Relaxed structures: Si0.90625Sn0.09375/Si0.59375Ge0.34375Sn0.0625 on Si0.90625Sn0.09375(110)

Each layer is strained to the substrate's lattice, and an alloy is one quasirandom cell.

Bulk Si0.59375Ge0.34375Sn0.0625, strained in its (110) plane (11 Ge, 19 Si and 2 Sn atoms), relaxed in r2SCAN+rVV10:
32
Lattice="7.8277 0 0 0 11.07 0 0 0 7.898" pbc="T T T"
Si 4.031 0.087 0.954
Si 7.703 0.126 0.979
Si 5.772 4.039 0.983
Ge 2.057 4.069 0.95
Si 3.949 5.493 0.979
Sn 7.798 5.565 0.979
Sn 1.941 9.736 0.987
Si 5.881 9.725 0.953
Ge 3.965 1.353 2.998
Si 7.774 1.404 2.955
Ge 1.947 2.733 2.991
Si 5.874 2.778 2.988
Ge 3.942 6.859 2.955
Ge 5.874 8.372 2.976
Si 7.807 6.974 3.081
Ge 1.961 8.263 3.088
Ge 7.816 0.018 4.943
Si 5.878 4.09 4.94
Ge 3.937 5.452 4.945
Ge 7.796 5.506 4.949
Si 1.993 9.731 4.943
Si 1.944 4.115 4.968
Si 5.836 9.714 4.967
Si 3.926 11.06 4.97
Si 7.779 7 6.795
Ge 1.957 8.257 6.791
Si 3.935 1.382 6.875
Si 7.804 1.428 6.916
Si 1.972 2.713 6.878
Si 5.852 2.758 6.883
Ge 3.971 6.888 6.918
Si 5.879 8.364 6.893

A superlattice of the two layers (22 Ge, 96 Si and 10 Sn atoms), relaxed in r2SCAN:
128
Lattice="7.8277 0 0 0 11.07 0 0 0 31.446" pbc="T T T"
Si 1.953 4.166 0.93
Si 5.866 9.688 0.938
Si 5.866 4.171 0.956
Si 0.005 5.522 0.979
Si 3.9 5.509 0.953
Si 1.954 9.709 0.995
Si 3.909 11.065 0.989
Si 7.825 11.052 0.978
Si 0.003 1.45 2.831
Si 5.865 8.193 2.765
Si 3.901 1.45 2.868
Si 1.94 2.801 2.851
Si 5.877 2.765 2.851
Si 0.012 6.896 2.9
Si 3.888 6.889 2.853
Si 1.95 8.308 2.881
Si 3.923 5.402 4.686
Si 1.936 9.853 4.671
Si 3.822 0.149 4.822
Si 0.086 0.189 4.794
Si 1.928 4.127 4.823
Si 5.881 4.089 4.795
Si 7.794 5.505 4.831
Sn 5.888 9.724 4.805
Si 0.014 1.428 6.82
Si 3.89 1.423 6.817
Si 1.954 2.801 6.819
Si 5.863 2.774 6.796
Sn 3.996 6.804 6.793
Si 7.739 6.804 6.807
Sn 1.844 8.425 6.751
Si 5.99 8.315 6.914
Si 3.928 0.037 8.767
Si 7.817 0.06 8.795
Si 1.93 4.134 8.771
Si 5.88 4.112 8.784
Si 7.823 5.493 8.753
Si 5.892 9.717 8.787
Si 3.9 5.4 8.884
Si 1.945 9.817 8.851
Si 5.868 8.207 10.604
Si 7.825 1.444 10.701
Si 3.908 1.46 10.672
Si 5.886 2.748 10.696
Si 1.93 2.786 10.693
Si 0.013 6.904 10.651
Si 3.888 6.904 10.688
Si 1.948 8.327 10.665
Si 3.926 5.431 12.537
Si 1.952 9.841 12.476
Si 3.823 0.144 12.612
Si 0.086 0.156 12.649
Si 5.87 4.114 12.604
Si 7.786 5.508 12.58
Si 1.936 4.142 12.654
Sn 5.869 9.72 12.66
Si 7.701 6.869 14.488
Sn 1.877 8.348 14.492
Si 3.919 1.416 14.604
Si 7.826 1.462 14.642
Si 1.978 2.773 14.631
Si 5.851 2.787 14.599
Sn 4.029 6.749 14.7
Si 5.964 8.348 14.788
Si 4.061 0.113 16.603
Sn 7.795 5.531 16.642
Si 7.699 0.195 16.662
Ge 2.038 4.018 16.675
Si 5.803 3.959 16.692
Si 5.918 9.745 16.679
Sn 1.938 9.827 16.748
Si 3.962 5.357 16.803
Ge 3.986 1.336 18.686
Si 7.772 1.384 18.684
Ge 1.945 2.689 18.709
Si 5.894 2.754 18.718
Ge 3.957 6.851 18.675
Si 7.81 6.968 18.745
Ge 5.884 8.377 18.689
Ge 1.969 8.256 18.785
Si 5.882 4.095 20.647
Ge 7.808 5.505 20.635
Si 1.954 4.105 20.664
Ge 3.94 5.455 20.669
Si 2.003 9.702 20.663
Si 5.839 9.692 20.689
Si 3.932 11.04 20.666
Ge 7.823 11.052 20.652
Si 7.787 6.982 22.505
Ge 1.96 8.247 22.524
Si 3.94 1.372 22.57
Si 7.811 1.415 22.609
Si 1.976 2.705 22.576
Si 5.86 2.748 22.582
Ge 3.974 6.879 22.642
Si 5.885 8.344 22.606
Si 5.887 9.714 24.549
Si 4.038 0.078 24.553
Si 7.704 0.119 24.573
Si 5.775 4.026 24.585
Ge 2.062 4.054 24.551
Si 3.953 5.478 24.584
Sn 7.802 5.553 24.603
Sn 1.943 9.729 24.622
Si 7.77 1.403 26.542
Ge 3.974 1.335 26.606
Ge 1.952 2.715 26.587
Si 5.874 2.779 26.593
Ge 3.949 6.843 26.555
Ge 5.874 8.366 26.569
Si 7.805 6.966 26.718
Ge 1.967 8.248 26.728
Ge 7.814 0.018 28.518
Ge 3.93 5.445 28.546
Si 1.942 4.101 28.556
Si 5.883 4.076 28.559
Ge 7.807 5.507 28.607
Si 1.98 9.725 28.584
Si 5.849 9.696 28.56
Si 3.927 11.051 28.594
Si 3.912 1.38 30.505
Si 7.825 1.384 30.51
Si 1.952 2.737 30.488
Si 5.872 2.737 30.503
Ge 3.937 6.928 30.482
Si 7.8 6.928 30.538
Ge 1.927 8.325 30.505
Si 5.894 8.32 30.464
